Relaxed structures from a DFT study of the etch step (*O)SiF3 + COF2(g) → *OCOF + SiF4(g) (COF2 breaking the last Si-O back bond; once the site has reacted with 1 HF) on amorphous SiO2 with 4.1 F per nm²

They can include metastable forms, forms that only their symmetry keeps from distorting, and reference structures, such as a clean host or a free molecule. Many lattices were held, and may come from another functional. Learned potentials proposed many of the starting structures, and made any amorphous part.

A slab (1 C, 9 F, 7 H, 55 O and 29 Si atoms), relaxed in r2SCAN+rVV10 with the first 34 atoms held:
101
Lattice="12.0481 0 0 -0.1842 12.0409 0 0 0 25" pbc="T T F"
H 6.495 8.504 6
H 1.397 2.37 6.221
H 5.891 4.253 6.189
H 11.44 11.547 6.235
O 0.269 11.591 6.618
O 0.771 2.226 6.933
O 8.161 3.645 7.092
H 10.633 4.226 7.212
Si 6.606 3.958 7.436
Si 6.571 8.685 7.449
Si 0.771 0.764 7.654
O 7.192 10.182 7.744
H 2.94 4.14 7.884
Si 9.444 3.98 8.027
O 5.941 2.668 8.148
O 7.549 7.546 8.092
O 5.076 8.57 8.086
O 2.237 0.405 8.21
O 6.488 5.182 8.481
O 9.145 0.083 8.704
O 11.695 0.874 8.784
O 9.067 5.368 8.81
O 3.884 10.753 8.875
O 9.703 2.679 8.951
Si 7.654 6.183 8.968
Si 7.948 10.878 9.001
Si 3.326 0.06 9.347
Si 10.2 1.178 9.301
Si 4.285 9.267 9.312
O 8.806 9.659 9.647
O 2.968 8.441 9.835
O 6.863 11.426 10.101
O 5.329 9.28 10.562
O 2.308 11.819 10.685
Si 3.015 4.293 9.329
O 2.997 5.887 9.469
O 4.471 1.164 9.662
Si 5.36 2.517 9.66
O 4.387 3.751 9.991
O 1.811 3.564 10.138
O 7.296 6.467 10.504
Si 2.84 7.024 10.576
O 6.546 2.622 10.779
O 10.35 1.11 10.906
Si 9.171 9.462 11.227
O 1.386 6.791 11.271
O 10.649 10.01 11.518
O 11.747 3.29 11.56
O 4.114 7.035 11.589
Si 1.322 3.306 11.664
O 9.006 7.942 11.714
Si 7.107 11.5 11.711
O 9.059 3.216 11.759
Si 10.47 2.378 11.911
Si 4.984 8.382 11.922
O 7.98 0.877 12.048
Si 7.625 2.448 11.969
Si 7.669 7.047 11.967
Si 1.993 0.273 12.137
O 8.131 10.337 12.101
O 1.953 1.908 12.221
O 0.309 11.795 12.359
O 6.408 7.918 12.524
O 1.743 4.575 12.613
Si 1.183 6.106 12.735
O 5.851 11.404 12.736
H 8.611 5.2 12.789
Si 11.389 10.601 12.824
O 4.031 9.26 12.889
O 7.958 5.869 13.026
O 2.738 11.597 13.254
O 10.698 1.865 13.416
O 11.728 6.048 13.382
O 0.183 9.35 13.409
O 7.15 2.848 13.467
O 1.928 7.19 13.703
O 10.331 11.28 13.87
Si 3.365 10.273 13.963
Si 1.134 8.462 14.378
Si 5.882 11.441 14.38
Si 10.251 0.726 14.467
F 8.419 8.255 14.65
Si 7.372 1.96 14.813
O 6.16 0.908 14.928
O 8.732 1.087 14.877
O 2.28 9.483 14.879
F 7.119 10.617 14.888
O 4.537 10.783 14.944
Si 11.486 6.319 14.986
O 9.924 6.27 15.309
O 0.119 7.738 15.427
Si 8.659 7.154 15.747
F 11.142 0.861 15.755
F 0.15 5.159 15.776
F 7.376 6.282 15.904
F 7.327 2.949 16.031
F 10.028 3.441 16.508
F 8.943 7.903 17.091
C 9.39 3.814 17.602
O 9.099 4.916 17.886
F 9.159 2.739 18.318

A slab (1 C, 9 F, 7 H, 55 O and 29 Si atoms), relaxed in r2SCAN+rVV10 with the first 34 atoms held:
101
Lattice="12.0481 0 0 -0.1842 12.0409 0 0 0 25" pbc="T T F"
H 6.495 8.504 6
H 1.397 2.37 6.221
H 5.891 4.253 6.189
H 11.44 11.547 6.235
O 0.269 11.591 6.618
O 0.771 2.226 6.933
O 8.161 3.645 7.092
H 10.633 4.226 7.212
Si 6.606 3.958 7.436
Si 6.571 8.685 7.449
Si 0.771 0.764 7.654
O 7.192 10.182 7.744
H 2.94 4.14 7.884
Si 9.444 3.98 8.027
O 5.941 2.668 8.148
O 7.549 7.546 8.092
O 5.076 8.57 8.086
O 2.237 0.405 8.21
O 6.488 5.182 8.481
O 9.145 0.083 8.704
O 11.695 0.874 8.784
O 9.067 5.368 8.81
O 3.884 10.753 8.875
O 9.703 2.679 8.951
Si 7.654 6.183 8.968
Si 7.948 10.878 9.001
Si 3.326 0.06 9.347
Si 10.2 1.178 9.301
Si 4.285 9.267 9.312
O 8.806 9.659 9.647
O 2.968 8.441 9.835
O 6.863 11.426 10.101
O 5.329 9.28 10.562
O 2.308 11.819 10.685
Si 3.011 4.293 9.331
O 2.98 5.887 9.482
O 4.47 1.166 9.662
Si 5.36 2.518 9.662
O 4.386 3.754 9.989
O 1.809 3.562 10.142
O 7.28 6.477 10.495
Si 2.829 7.028 10.585
O 6.541 2.621 10.788
O 10.355 1.116 10.905
Si 9.179 9.457 11.226
O 1.377 6.796 11.294
O 10.66 9.989 11.535
O 11.737 3.31 11.558
O 4.108 7.039 11.595
Si 1.311 3.31 11.665
O 9.004 7.934 11.71
Si 7.117 11.498 11.71
O 9.052 3.216 11.772
Si 10.468 2.384 11.913
Si 4.98 8.388 11.921
O 7.984 0.875 12.046
Si 7.618 2.445 11.981
Si 7.659 7.05 11.954
Si 2 0.273 12.14
O 8.145 10.338 12.1
O 1.931 1.906 12.22
O 0.333 11.756 12.383
O 6.407 7.931 12.518
O 1.74 4.576 12.619
O 5.87 11.39 12.745
H 8.556 5.183 12.837
Si 1.199 6.112 12.763
Si 11.393 10.579 12.849
O 4.029 9.274 12.88
O 7.898 5.866 13.011
O 2.775 11.627 13.253
O 10.722 1.855 13.406
O 7.137 2.834 13.48
O 11.77 6.049 13.491
O 0.161 9.32 13.459
O 1.964 7.206 13.705
O 10.338 11.277 13.885
Si 3.389 10.296 13.959
Si 1.176 8.473 14.399
Si 5.909 11.427 14.387
Si 10.269 0.733 14.47
F 8.323 8.165 14.63
Si 7.385 1.961 14.835
O 6.19 0.885 14.943
O 8.753 1.096 14.877
F 9.337 4.397 14.913
O 2.3 9.52 14.876
F 7.135 10.58 14.897
O 4.563 10.773 14.95
Si 11.651 6.301 15.11
F 6.025 7.46 15.515
O 0.248 7.733 15.515
O 10.112 6.362 15.626
F 11.167 0.881 15.75
F 0.34 5.118 15.836
Si 7.564 7.422 15.78
C 9.22 5.367 15.88
O 7.964 5.845 15.91
F 7.303 2.919 16.068
F 9.51 4.754 17.037
F 7.874 8.16 17.122

A slab (1 C, 9 F, 7 H, 55 O and 29 Si atoms), relaxed in r2SCAN+rVV10 with the first 34 atoms held:
101
Lattice="12.0481 0 0 -0.1842 12.0409 0 0 0 25" pbc="T T F"
H 6.495 8.504 6
H 1.397 2.37 6.221
H 5.891 4.253 6.189
H 11.44 11.547 6.235
O 0.269 11.591 6.618
O 0.771 2.226 6.933
O 8.161 3.645 7.092
H 10.633 4.226 7.212
Si 6.606 3.958 7.436
Si 6.571 8.685 7.449
Si 0.771 0.764 7.654
O 7.192 10.182 7.744
H 2.94 4.14 7.884
Si 9.444 3.98 8.027
O 5.941 2.668 8.148
O 7.549 7.546 8.092
O 5.076 8.57 8.086
O 2.237 0.405 8.21
O 6.488 5.182 8.481
O 9.145 0.083 8.704
O 11.695 0.874 8.784
O 9.067 5.368 8.81
O 3.884 10.753 8.875
O 9.703 2.679 8.951
Si 7.654 6.183 8.968
Si 7.948 10.878 9.001
Si 3.326 0.06 9.347
Si 10.2 1.178 9.301
Si 4.285 9.267 9.312
O 8.806 9.659 9.647
O 2.968 8.441 9.835
O 6.863 11.426 10.101
O 5.329 9.28 10.562
O 2.308 11.819 10.685
Si 3.019 4.303 9.33
O 3.006 5.897 9.478
O 4.469 1.167 9.661
Si 5.359 2.517 9.659
O 4.39 3.755 9.99
O 1.817 3.594 10.156
O 7.256 6.504 10.487
Si 2.834 7.03 10.585
O 6.537 2.621 10.783
O 10.351 1.085 10.902
Si 9.161 9.448 11.23
O 1.38 6.803 11.28
O 11.734 3.286 11.523
O 10.646 9.974 11.53
O 4.101 7.047 11.609
O 9.063 3.185 11.71
Si 1.299 3.323 11.668
O 8.979 7.934 11.746
Si 7.104 11.5 11.709
Si 10.467 2.369 11.892
Si 4.971 8.4 11.927
Si 7.635 2.455 11.956
Si 7.645 7.032 11.962
Si 1.982 0.286 12.129
O 7.96 0.877 12.069
O 8.13 10.338 12.101
O 1.938 1.922 12.218
O 0.3 11.794 12.334
O 6.386 7.913 12.546
O 1.669 4.592 12.646
O 5.843 11.393 12.726
Si 1.15 6.14 12.75
Si 11.395 10.595 12.817
O 8.016 5.817 12.942
O 4.017 9.295 12.876
H 7.33 5.271 13.34
O 2.721 11.622 13.26
O 10.721 1.86 13.395
O 11.682 6.165 13.372
O 0.215 9.361 13.405
O 7.17 2.889 13.457
O 1.938 7.197 13.714
O 10.343 11.275 13.87
Si 3.369 10.306 13.963
Si 1.167 8.484 14.386
Si 5.89 11.453 14.367
Si 10.272 0.731 14.452
Si 7.401 1.982 14.799
F 5.823 5.636 14.776
O 6.192 0.923 14.899
O 8.755 1.101 14.859
Si 11.257 6.573 14.895
O 9.702 7.067 14.883
O 2.304 9.504 14.894
F 7.111 10.598 14.873
O 4.533 10.834 14.94
O 0.152 7.778 15.446
F 5.115 7.998 15.374
O 7.607 7.454 15.506
F 11.162 0.871 15.74
Si 6.117 6.853 15.728
F 11.4 5.323 15.833
C 8.765 6.812 15.812
F 8.525 5.467 15.91
F 7.343 2.964 16.016
F 9.19 7.197 17.038
F 5.88 6.389 17.198

A slab (1 C, 9 F, 7 H, 55 O and 29 Si atoms), relaxed in r2SCAN+rVV10 with the first 34 atoms held:
101
Lattice="12.0481 0 0 -0.1842 12.0409 0 0 0 25" pbc="T T F"
H 6.495 8.504 6
H 1.397 2.37 6.221
H 5.891 4.253 6.189
H 11.44 11.547 6.235
O 0.269 11.591 6.618
O 0.771 2.226 6.933
O 8.161 3.645 7.092
H 10.633 4.226 7.212
Si 6.606 3.958 7.436
Si 6.571 8.685 7.449
Si 0.771 0.764 7.654
O 7.192 10.182 7.744
H 2.94 4.14 7.884
Si 9.444 3.98 8.027
O 5.941 2.668 8.148
O 7.549 7.546 8.092
O 5.076 8.57 8.086
O 2.237 0.405 8.21
O 6.488 5.182 8.481
O 9.145 0.083 8.704
O 11.695 0.874 8.784
O 9.067 5.368 8.81
O 3.884 10.753 8.875
O 9.703 2.679 8.951
Si 7.654 6.183 8.968
Si 7.948 10.878 9.001
Si 3.326 0.06 9.347
Si 10.2 1.178 9.301
Si 4.285 9.267 9.312
O 8.806 9.659 9.647
O 2.968 8.441 9.835
O 6.863 11.426 10.101
O 5.329 9.28 10.562
O 2.308 11.819 10.685
Si 3.02 4.298 9.331
O 3.007 5.893 9.478
O 4.47 1.166 9.662
Si 5.364 2.517 9.663
O 4.389 3.752 9.99
O 1.816 3.587 10.155
O 7.27 6.502 10.488
Si 2.842 7.028 10.582
O 6.539 2.624 10.788
O 10.362 1.092 10.902
Si 9.158 9.444 11.229
O 1.388 6.796 11.282
O 11.739 3.291 11.544
O 10.65 9.966 11.518
O 4.106 7.047 11.61
O 9.065 3.19 11.733
Si 1.307 3.314 11.669
Si 7.112 11.506 11.709
O 8.968 7.934 11.757
Si 10.467 2.371 11.9
Si 4.969 8.406 11.928
O 7.975 0.88 12.048
Si 7.631 2.461 11.971
Si 7.62 7.036 11.966
Si 1.992 0.28 12.134
O 8.142 10.347 12.102
O 1.94 1.914 12.222
O 0.314 11.776 12.341
O 6.39 7.958 12.543
O 1.7 4.582 12.643
Si 1.174 6.123 12.746
O 5.859 11.395 12.74
Si 11.396 10.583 12.806
O 7.849 5.763 12.912
O 3.995 9.292 12.867
O 2.735 11.627 13.27
O 10.727 1.846 13.399
O 11.707 6.115 13.381
O 0.197 9.336 13.399
O 7.155 2.828 13.478
O 1.937 7.196 13.714
H 7.521 5.838 13.819
O 10.349 11.256 13.866
Si 3.369 10.3 13.965
Si 1.162 8.48 14.378
Si 5.908 11.417 14.382
Si 10.282 0.713 14.451
F 5.399 5.13 14.583
Si 7.408 1.944 14.817
O 9.692 6.956 14.814
O 8.769 1.068 14.872
Si 11.287 6.536 14.891
O 2.286 9.509 14.891
F 7.132 10.551 14.866
O 4.55 10.783 14.945
O 6.212 0.872 14.959
F 4.612 7.447 15.316
O 0.14 7.765 15.442
O 7.604 6.814 15.589
F 11.185 0.846 15.732
F 3.142 5.403 15.713
Si 4.618 5.927 15.68
C 8.773 6.956 15.755
F 11.377 5.309 15.863
F 7.379 2.944 16.025
F 9.304 7.151 16.964
F 5.253 5.7 17.083

A slab (1 C, 9 F, 7 H, 55 O and 29 Si atoms), relaxed in r2SCAN+rVV10 with the first 34 atoms held:
101
Lattice="12.0481 0 0 -0.1842 12.0409 0 0 0 25" pbc="T T F"
H 6.495 8.504 6
H 1.397 2.37 6.221
H 5.891 4.253 6.189
H 11.44 11.547 6.235
O 0.269 11.591 6.618
O 0.771 2.226 6.933
O 8.161 3.645 7.092
H 10.633 4.226 7.212
Si 6.606 3.958 7.436
Si 6.571 8.685 7.449
Si 0.771 0.764 7.654
O 7.192 10.182 7.744
H 2.94 4.14 7.884
Si 9.444 3.98 8.027
O 5.941 2.668 8.148
O 7.549 7.546 8.092
O 5.076 8.57 8.086
O 2.237 0.405 8.21
O 6.488 5.182 8.481
O 9.145 0.083 8.704
O 11.695 0.874 8.784
O 9.067 5.368 8.81
O 3.884 10.753 8.875
O 9.703 2.679 8.951
Si 7.654 6.183 8.968
Si 7.948 10.878 9.001
Si 3.326 0.06 9.347
Si 10.2 1.178 9.301
Si 4.285 9.267 9.312
O 8.806 9.659 9.647
O 2.968 8.441 9.835
O 6.863 11.426 10.101
O 5.329 9.28 10.562
O 2.308 11.819 10.685
Si 3.01 4.295 9.332
O 2.983 5.889 9.482
O 4.471 1.166 9.663
Si 5.361 2.519 9.663
O 4.385 3.753 9.99
O 1.808 3.568 10.147
O 7.291 6.451 10.509
Si 2.836 7.028 10.587
O 6.542 2.629 10.788
O 10.351 1.106 10.903
Si 9.183 9.461 11.221
O 1.39 6.797 11.305
O 10.665 9.999 11.514
O 11.744 3.291 11.571
O 4.119 7.038 11.591
Si 1.317 3.309 11.673
O 9.013 7.933 11.681
Si 7.116 11.495 11.71
O 9.064 3.21 11.766
Si 10.471 2.368 11.917
Si 4.989 8.386 11.922
O 7.975 0.877 12.046
Si 7.626 2.45 11.975
Si 7.675 7.052 11.96
Si 1.999 0.276 12.138
O 8.15 10.34 12.097
O 1.951 1.909 12.223
O 0.323 11.783 12.369
O 6.418 7.93 12.52
O 1.741 4.573 12.629
O 5.868 11.38 12.742
Si 1.198 6.109 12.771
Si 11.402 10.585 12.825
H 8.647 5.256 12.884
O 4.034 9.264 12.886
O 7.963 5.913 13.061
O 2.763 11.615 13.249
O 10.71 1.824 13.405
O 0.204 9.332 13.396
O 7.162 2.843 13.481
O 11.756 6.052 13.458
O 1.958 7.192 13.728
O 10.347 11.252 13.879
Si 3.381 10.288 13.957
Si 1.167 8.478 14.383
F 8.736 8.536 14.435
Si 5.896 11.427 14.385
Si 10.258 0.704 14.469
Si 7.385 1.939 14.816
O 6.165 0.895 14.924
O 8.729 1.038 14.866
O 2.296 9.511 14.88
F 7.119 10.593 14.913
O 4.548 10.777 14.949
Si 11.506 6.377 15.048
O 9.938 6.448 15.363
O 0.173 7.784 15.467
Si 8.801 7.539 15.645
O 9.992 3.539 15.746
F 11.147 0.827 15.76
F 0.112 5.235 15.911
F 7.417 6.854 15.864
F 7.312 2.898 16.06
C 9.758 3.578 16.899
F 9.149 8.362 16.932
F 9.402 4.644 17.579
F 9.807 2.566 17.73

A slab (1 C, 9 F, 7 H, 55 O and 29 Si atoms), relaxed in r2SCAN+rVV10 with the first 34 atoms held:
101
Lattice="12.0481 0 0 -0.1842 12.0409 0 0 0 25" pbc="T T F"
H 6.495 8.504 6
H 1.397 2.37 6.221
H 5.891 4.253 6.189
H 11.44 11.547 6.235
O 0.269 11.591 6.618
O 0.771 2.226 6.933
O 8.161 3.645 7.092
H 10.633 4.226 7.212
Si 6.606 3.958 7.436
Si 6.571 8.685 7.449
Si 0.771 0.764 7.654
O 7.192 10.182 7.744
H 2.94 4.14 7.884
Si 9.444 3.98 8.027
O 5.941 2.668 8.148
O 7.549 7.546 8.092
O 5.076 8.57 8.086
O 2.237 0.405 8.21
O 6.488 5.182 8.481
O 9.145 0.083 8.704
O 11.695 0.874 8.784
O 9.067 5.368 8.81
O 3.884 10.753 8.875
O 9.703 2.679 8.951
Si 7.654 6.183 8.968
Si 7.948 10.878 9.001
Si 3.326 0.06 9.347
Si 10.2 1.178 9.301
Si 4.285 9.267 9.312
O 8.806 9.659 9.647
O 2.968 8.441 9.835
O 6.863 11.426 10.101
O 5.329 9.28 10.562
O 2.308 11.819 10.685
Si 3.013 4.295 9.33
O 2.997 5.889 9.472
O 4.471 1.165 9.661
Si 5.359 2.517 9.66
O 4.385 3.75 9.991
O 1.808 3.571 10.142
O 7.3 6.466 10.505
Si 2.838 7.025 10.579
O 6.546 2.624 10.778
O 10.352 1.112 10.905
Si 9.172 9.464 11.226
O 1.385 6.793 11.278
O 10.652 10.01 11.512
O 11.745 3.293 11.564
O 4.113 7.037 11.592
Si 1.319 3.31 11.668
O 9.008 7.945 11.719
Si 7.108 11.501 11.711
O 9.06 3.217 11.762
Si 10.47 2.376 11.915
Si 4.986 8.383 11.923
O 7.985 0.877 12.041
Si 7.625 2.447 11.967
Si 7.672 7.047 11.966
Si 1.994 0.278 12.136
O 8.131 10.337 12.102
O 1.954 1.912 12.219
O 0.309 11.801 12.357
O 6.409 7.914 12.522
O 1.738 4.578 12.62
Si 1.184 6.111 12.743
O 5.855 11.411 12.739
H 8.593 5.176 12.764
Si 11.392 10.602 12.818
O 4.037 9.265 12.89
O 7.97 5.867 13.023
O 2.742 11.603 13.251
O 10.7 1.857 13.417
O 11.73 6.059 13.399
O 0.194 9.353 13.396
O 7.148 2.844 13.464
O 1.933 7.195 13.708
O 10.331 11.271 13.865
Si 3.371 10.281 13.961
Si 1.143 8.474 14.375
Si 5.885 11.448 14.384
Si 10.251 0.718 14.468
F 8.288 8.197 14.67
Si 7.375 1.96 14.813
O 6.159 0.914 14.934
O 8.729 1.077 14.865
O 2.286 9.493 14.877
F 7.119 10.62 14.891
O 4.538 10.792 14.945
Si 11.493 6.344 15
O 9.932 6.306 15.33
O 0.127 7.763 15.432
Si 8.605 7.099 15.744
F 11.146 0.842 15.751
F 0.151 5.191 15.805
F 7.404 6.116 15.902
F 7.334 2.956 16.025
F 10.044 3.443 16.207
F 8.822 7.827 17.113
C 9.601 3.364 17.453
F 9.282 4.586 17.83
O 9.52 2.39 18.097

A slab (1 C, 9 F, 7 H, 55 O and 29 Si atoms), relaxed in r2SCAN+rVV10 with the first 34 atoms held:
101
Lattice="12.0481 0 0 -0.1842 12.0409 0 0 0 25" pbc="T T F"
H 6.495 8.504 6
H 1.397 2.37 6.221
H 5.891 4.253 6.189
H 11.44 11.547 6.235
O 0.269 11.591 6.618
O 0.771 2.226 6.933
O 8.161 3.645 7.092
H 10.633 4.226 7.212
Si 6.606 3.958 7.436
Si 6.571 8.685 7.449
Si 0.771 0.764 7.654
O 7.192 10.182 7.744
H 2.94 4.14 7.884
Si 9.444 3.98 8.027
O 5.941 2.668 8.148
O 7.549 7.546 8.092
O 5.076 8.57 8.086
O 2.237 0.405 8.21
O 6.488 5.182 8.481
O 9.145 0.083 8.704
O 11.695 0.874 8.784
O 9.067 5.368 8.81
O 3.884 10.753 8.875
O 9.703 2.679 8.951
Si 7.654 6.183 8.968
Si 7.948 10.878 9.001
Si 3.326 0.06 9.347
Si 10.2 1.178 9.301
Si 4.285 9.267 9.312
O 8.806 9.659 9.647
O 2.968 8.441 9.835
O 6.863 11.426 10.101
O 5.329 9.28 10.562
O 2.308 11.819 10.685
Si 3.016 4.294 9.33
O 2.998 5.888 9.476
O 4.471 1.164 9.661
Si 5.36 2.516 9.66
O 4.388 3.751 9.991
O 1.813 3.567 10.143
O 7.283 6.45 10.505
Si 2.839 7.026 10.581
O 6.546 2.619 10.779
O 10.351 1.108 10.905
Si 9.175 9.461 11.224
O 1.383 6.793 11.276
O 11.739 3.295 11.549
O 10.652 10.002 11.533
O 4.116 7.038 11.593
Si 1.313 3.306 11.665
O 9.008 7.931 11.675
Si 7.111 11.497 11.711
O 9.056 3.215 11.763
Si 10.468 2.377 11.909
Si 4.99 8.384 11.924
O 7.987 0.873 12.042
Si 7.623 2.442 11.969
Si 7.673 7.047 11.954
Si 1.993 0.27 12.138
O 8.134 10.331 12.1
O 1.941 1.906 12.221
O 0.315 11.778 12.367
O 6.419 7.923 12.523
O 1.72 4.576 12.621
Si 1.171 6.111 12.739
O 5.861 11.404 12.745
H 8.623 5.214 12.798
Si 11.39 10.592 12.842
O 4.042 9.262 12.894
O 7.983 5.895 13.037
O 2.745 11.598 13.253
O 10.709 1.866 13.411
O 11.714 6.072 13.396
O 0.172 9.339 13.439
O 7.143 2.837 13.465
O 1.93 7.187 13.704
O 10.343 11.284 13.889
Si 3.373 10.276 13.965
Si 1.146 8.457 14.392
F 8.881 8.519 14.446
Si 5.889 11.437 14.389
Si 10.262 0.736 14.472
Si 7.381 1.963 14.82
O 6.177 0.899 14.945
O 8.741 1.088 14.869
O 2.29 9.482 14.88
F 7.114 10.589 14.897
O 4.538 10.788 14.949
Si 11.487 6.323 15.006
O 9.921 6.345 15.38
O 0.156 7.718 15.459
Si 8.807 7.484 15.624
F 7.378 6.869 15.715
F 11.148 0.895 15.759
F 0.083 5.103 15.759
F 7.344 2.959 16.024
F 9.099 8.247 16.958
F 10.023 3.516 17.224
F 8.558 4.982 17.713
C 9.835 4.67 17.831
O 10.652 5.312 18.375

A slab (1 C, 9 F, 7 H, 55 O and 29 Si atoms), relaxed in r2SCAN+rVV10 with the first 34 atoms held:
101
Lattice="12.0481 0 0 -0.1842 12.0409 0 0 0 25" pbc="T T F"
H 6.495 8.504 6
H 1.397 2.37 6.221
H 5.891 4.253 6.189
H 11.44 11.547 6.235
O 0.269 11.591 6.618
O 0.771 2.226 6.933
O 8.161 3.645 7.092
H 10.633 4.226 7.212
Si 6.606 3.958 7.436
Si 6.571 8.685 7.449
Si 0.771 0.764 7.654
O 7.192 10.182 7.744
H 2.94 4.14 7.884
Si 9.444 3.98 8.027
O 5.941 2.668 8.148
O 7.549 7.546 8.092
O 5.076 8.57 8.086
O 2.237 0.405 8.21
O 6.488 5.182 8.481
O 9.145 0.083 8.704
O 11.695 0.874 8.784
O 9.067 5.368 8.81
O 3.884 10.753 8.875
O 9.703 2.679 8.951
Si 7.654 6.183 8.968
Si 7.948 10.878 9.001
Si 3.326 0.06 9.347
Si 10.2 1.178 9.301
Si 4.285 9.267 9.312
O 8.806 9.659 9.647
O 2.968 8.441 9.835
O 6.863 11.426 10.101
O 5.329 9.28 10.562
O 2.308 11.819 10.685
Si 3.01 4.295 9.331
O 2.987 5.889 9.476
O 4.472 1.166 9.663
Si 5.36 2.519 9.663
O 4.384 3.752 9.99
O 1.806 3.571 10.146
O 7.3 6.46 10.507
Si 2.835 7.027 10.583
O 6.542 2.631 10.788
O 10.349 1.107 10.903
Si 9.178 9.463 11.224
O 1.387 6.795 11.294
O 10.66 10.004 11.51
O 11.744 3.289 11.572
O 4.115 7.036 11.591
Si 1.318 3.31 11.672
O 9.01 7.942 11.709
Si 7.112 11.498 11.71
O 9.063 3.213 11.766
Si 10.47 2.368 11.918
Si 4.986 8.383 11.921
O 7.975 0.878 12.045
Si 7.625 2.451 11.975
Si 7.674 7.048 11.966
Si 1.997 0.279 12.136
O 8.143 10.341 12.1
O 1.955 1.913 12.222
O 0.316 11.795 12.361
O 6.41 7.919 12.52
O 1.739 4.576 12.627
O 5.861 11.389 12.739
H 8.611 5.204 12.824
Si 1.193 6.111 12.76
Si 11.401 10.593 12.817
O 4.033 9.264 12.886
O 7.963 5.884 13.042
O 2.754 11.612 13.249
O 10.705 1.823 13.407
O 11.747 6.06 13.435
O 0.211 9.342 13.383
O 7.164 2.847 13.48
O 1.951 7.195 13.72
O 10.343 11.25 13.874
Si 3.377 10.287 13.956
Si 1.161 8.48 14.375
Si 5.889 11.437 14.381
Si 10.25 0.701 14.466
F 8.369 8.317 14.567
Si 7.382 1.942 14.816
O 6.153 0.907 14.919
O 8.72 1.032 14.86
O 2.294 9.507 14.879
F 7.118 10.613 14.908
O 4.543 10.784 14.946
Si 11.502 6.377 15.028
O 9.938 6.413 15.341
O 0.156 7.789 15.45
Si 8.652 7.284 15.71
F 11.138 0.82 15.759
O 10.014 3.517 15.753
F 0.138 5.241 15.875
F 7.417 6.359 15.944
F 7.317 2.897 16.062
C 9.845 3.534 16.917
F 8.904 8.094 17.028
F 9.729 2.489 17.697
F 9.739 4.611 17.664

A slab (1 C, 5 F, 7 H, 55 O and 28 Si atoms), relaxed in r2SCAN+rVV10 with the first 34 atoms held:
96
Lattice="12.0481 0 0 -0.1842 12.0409 0 0 0 25" pbc="T T F"
H 6.495 8.504 6
H 1.397 2.37 6.221
H 5.891 4.253 6.189
H 11.44 11.547 6.235
O 0.269 11.591 6.618
O 0.771 2.226 6.933
O 8.161 3.645 7.092
H 10.633 4.226 7.212
Si 6.606 3.958 7.436
Si 6.571 8.685 7.449
Si 0.771 0.764 7.654
O 7.192 10.182 7.744
H 2.94 4.14 7.884
Si 9.444 3.98 8.027
O 5.941 2.668 8.148
O 7.549 7.546 8.092
O 5.076 8.57 8.086
O 2.237 0.405 8.21
O 6.488 5.182 8.481
O 9.145 0.083 8.704
O 11.695 0.874 8.784
O 9.067 5.368 8.81
O 3.884 10.753 8.875
O 9.703 2.679 8.951
Si 7.654 6.183 8.968
Si 7.948 10.878 9.001
Si 3.326 0.06 9.347
Si 10.2 1.178 9.301
Si 4.285 9.267 9.312
O 8.806 9.659 9.647
O 2.968 8.441 9.835
O 6.863 11.426 10.101
O 5.329 9.28 10.562
O 2.308 11.819 10.685
Si 3.017 4.296 9.332
O 2.993 5.89 9.484
O 4.469 1.166 9.661
Si 5.361 2.516 9.66
O 4.39 3.753 9.991
O 1.816 3.574 10.151
O 7.267 6.437 10.504
Si 2.838 7.03 10.587
O 6.545 2.615 10.781
O 10.352 1.11 10.904
Si 9.174 9.453 11.225
O 1.384 6.802 11.291
O 11.735 3.302 11.541
O 10.653 9.983 11.538
O 4.113 7.044 11.601
O 8.997 7.918 11.648
Si 1.307 3.311 11.668
Si 7.116 11.495 11.711
O 9.055 3.216 11.764
Si 10.469 2.38 11.907
Si 7.665 7.04 11.947
Si 4.991 8.389 11.926
O 7.997 0.87 12.038
Si 7.624 2.437 11.968
Si 1.987 0.272 12.136
O 8.133 10.326 12.099
O 1.935 1.909 12.223
O 0.308 11.782 12.349
O 6.418 7.921 12.523
O 1.7 4.58 12.635
O 5.866 11.414 12.745
H 8.576 5.179 12.77
Si 1.168 6.121 12.753
Si 11.397 10.585 12.838
O 4.046 9.272 12.895
O 7.978 5.89 13.032
O 2.738 11.603 13.256
O 10.721 1.871 13.408
O 11.706 6.099 13.415
O 0.229 9.356 13.415
O 7.146 2.83 13.466
O 1.935 7.184 13.726
O 10.361 11.286 13.887
Si 3.383 10.29 13.967
Si 1.168 8.477 14.394
O 9.376 8.454 14.409
Si 5.908 11.438 14.39
Si 10.28 0.736 14.466
Si 7.4 1.962 14.822
O 8.759 1.087 14.865
O 2.316 9.488 14.897
F 7.13 10.581 14.88
O 4.55 10.802 14.948
O 6.2 0.897 14.958
Si 11.452 6.407 15.003
C 9.084 7.509 15.071
O 9.85 6.468 15.379
O 0.167 7.762 15.47
F 7.904 7.359 15.642
F 11.168 0.901 15.753
F 11.958 5.179 15.835
F 7.378 2.965 16.022
